Computed properties of La4AsSe7 (P-4m2)

This crystal was derived from La4AsTe7 (P-4m2; itself a constructed crystal) by replacing Te by Se.

Method
Structure relaxed by PBEsol in a DFT program. Relaxed separately: the hybrid HSE06, the machine-learned potential SevenNet-0 and r2SCAN.

Computing times, on virtual CPUs of a shared Intel Xeon server
Method | k-points | One run
PBEsol | 7×7×2 | 2.4 min on 1 CPU
r2SCAN | 7×7×2 | 2.2 min on 1 CPU
HSE06 | 7×7×2 | 2.3 min on 8 CPUs
HISS | 7×7×2 | 2.7 min on 8 CPUs
SevenNet-0 | n/a | under 1 s on 1 CPU
One run is the wall time to compute the 12-atom cell from scratch, at fixed geometry with those k-points, plus any analysis of its bands, orbitals and charges, which differs between methods.

A machine-learned potential finds that this structure, once disturbed, distorts and gains at least 12 meV per atom. PBEsol: This metal's shear constants change too much with the k-mesh or smearing to give. HSE06 tends to make a metal's bands too wide and its moments too large, so a GGA is often nearer to measurement. The density of states is a broadened average over interpolated bands, and can be 20% or more from the value at the Fermi level itself.

Structure
The crystal is tetragonal, P-4m2 (No. 115), with a = 4.128 Å, c = 17.352 Å. Its sites are As 1a (0, 0, 0); Se 1b (1/2, 1/2, 0), 1c (1/2, 1/2, 1/2), 1d (0, 0, 1/2), 2g (0, 1/2, 0.3187), 2g (1/2, 0, 0.1851); La 2g (0, 1/2, 0.1405), 2g (1/2, 0, 0.3631).

Properties
Property | PBEsol | HSE06 | SevenNet-0 | r2SCAN
Formation energy (eV/atom) | −1.716 | −1.861 | −1.690 | −1.923
Volume per atom (Å³) | 24.65 | 25.45 | 25.79 | 25.80
Bulk modulus (GPa) | 76 | n/a | n/a | 72
Density of states within 0.4 eV of E_F (states/eV per atom) | 0.18 | 0.14 | n/a | 0.16
Highest phonon at Γ (cm⁻¹) | 183 | n/a | 151 | 179

It has no band gap in PBEsol, and the states at the Fermi level are mainly Se p and As p. It has none in HSE06 or HISS either.

Stability
At 0 K, PBEsol finds no imaginary vibration at the zone centre, though SevenNet-0 finds it unstable, with imaginary vibration at the zone centre (down to 53i cm⁻¹).